Relaxed point defects in Pd3W (I4/mmm)

Each is one defect in a periodic cell, named by the atoms that it adds and removes. Nearby atoms may have rearranged, and its site needn't be the most stable one. Unless it was free, the lattice is the bulk crystal's, which may come from another functional.

One W vacancy (Pd48W15), relaxed in r2SCAN:
63
Lattice="7.6947 7.6947 0 0 -7.6947 7.9815 15.3893 -15.3893 15.963" pbc="T T T"
Pd 3.847 3.847 0
Pd 1.945 0 1.971
Pd 7.695 5.75 1.971
W 3.847 -3.847 3.991
Pd 1.925 -1.925 3.991
Pd 5.77 -1.924 3.991
W 7.695 0 3.991
Pd 5.77 1.924 3.991
Pd 9.619 1.924 3.991
Pd 0 -5.772 5.988
Pd 3.849 -5.767 5.986
Pd 1.927 -3.846 5.986
Pd 5.767 -3.849 5.986
Pd 3.846 -1.927 5.986
Pd 7.695 -1.922 5.988
Pd 5.772 0 5.988
Pd 9.617 0 5.988
Pd 3.847 -7.695 7.982
W 5.777 -5.777 7.958
Pd 7.695 -3.847 7.982
Pd 11.542 -3.847 7.982
W 9.612 -1.917 8.005
Pd 7.695 -9.617 9.975
Pd 5.772 -7.695 9.975
Pd 9.617 -7.695 9.975
Pd 7.695 -5.772 9.975
Pd 11.543 -5.767 9.977
Pd 9.622 -3.846 9.977
Pd 13.462 -3.849 9.977
Pd 11.541 -1.927 9.977
W 11.542 -11.542 11.972
Pd 9.619 -9.619 11.972
Pd 13.464 -9.62 11.972
W 11.589 -7.695 11.972
Pd 13.464 -5.769 11.972
Pd 17.315 -5.769 11.972
W 15.389 -3.894 11.972
Pd 11.541 -13.462 13.968
Pd 7.695 -13.445 13.992
Pd 9.622 -11.543 13.968
Pd 13.462 -11.541 13.968
Pd 11.543 -9.622 13.968
Pd 15.389 -9.639 13.992
Pd 13.445 -7.695 13.992
Pd 17.334 -7.695 13.992
W 9.612 -13.472 15.94
W 13.472 -9.612 15.94
W 17.307 -9.612 15.94
Pd 15.389 -7.695 15.948
Pd 11.542 -15.389 15.963
Pd 15.389 -15.389 15.978
W 13.472 -13.472 15.986
W 17.307 -13.472 15.986
Pd 15.389 -11.542 15.963
W 21.167 -9.612 15.986
Pd 13.445 -15.389 17.934
Pd 15.389 -13.445 17.934
Pd 19.235 -13.462 17.958
Pd 17.317 -11.543 17.958
Pd 21.157 -11.541 17.958
Pd 19.238 -9.622 17.958
W 15.389 -19.19 19.954
W 19.19 -15.389 19.954

One Pd vacancy (Pd47W16, net moment 1.7 μB), relaxed in r2SCAN:
63
Lattice="7.6947 7.6947 0 0 -7.6947 7.9815 15.3893 -15.3893 15.963" pbc="T T T"
W 1.918 1.918 0
Pd 3.847 3.847 0
W 5.776 5.776 0
Pd 1.883 0 1.925
Pd 7.695 5.812 1.925
Pd 3.848 1.917 2.001
Pd 5.778 3.847 2.001
W 0 -3.847 3.991
W 3.847 -3.847 3.991
Pd 5.782 -1.912 4.01
W 3.847 0 3.991
W 7.695 0 4.024
Pd 5.782 1.912 4.01
Pd 9.607 1.912 4.01
Pd 5.778 -3.848 5.981
Pd 11.543 1.917 5.981
Pd 7.695 -1.883 6.056
Pd 9.577 0 6.056
Pd 3.85 -7.695 7.982
Pd 7.695 -7.695 7.982
W 5.769 -5.769 7.982
W 9.62 -5.769 7.982
Pd 7.695 -3.85 7.982
Pd 11.542 -3.847 7.982
W 9.613 -1.918 7.982
W 13.464 -1.925 7.982
Pd 3.848 -9.611 9.982
Pd 7.695 -9.615 9.981
Pd 5.774 -7.695 9.981
Pd 9.615 -7.695 9.981
Pd 7.695 -5.774 9.981
Pd 11.541 -5.778 9.982
Pd 9.611 -3.848 9.982
Pd 13.473 -3.847 9.982
W 7.695 -11.542 11.972
W 11.542 -11.542 11.972
Pd 9.607 -9.607 11.992
W 11.542 -7.695 11.972
Pd 13.477 -5.782 11.953
Pd 9.611 -11.543 13.962
Pd 13.473 -11.541 13.962
Pd 11.543 -9.611 13.962
Pd 15.389 -9.615 13.964
Pd 13.469 -7.695 13.964
Pd 17.31 -7.695 13.964
Pd 15.389 -5.774 13.964
Pd 19.236 -5.778 13.962
Pd 11.54 -15.389 15.963
W 13.471 -13.471 15.963
Pd 15.389 -11.54 15.963
W 17.314 -9.62 15.963
Pd 13.507 -15.389 17.888
Pd 15.389 -13.507 17.888
Pd 11.541 -17.306 17.964
Pd 17.306 -11.541 17.964
Pd 13.477 -17.302 19.934
Pd 17.302 -17.302 19.934
W 15.389 -15.389 19.921
Pd 17.302 -13.477 19.934
Pd 17.306 -19.236 21.944
Pd 19.236 -17.306 21.944
Pd 15.389 -21.201 22.019
Pd 21.201 -15.389 22.019
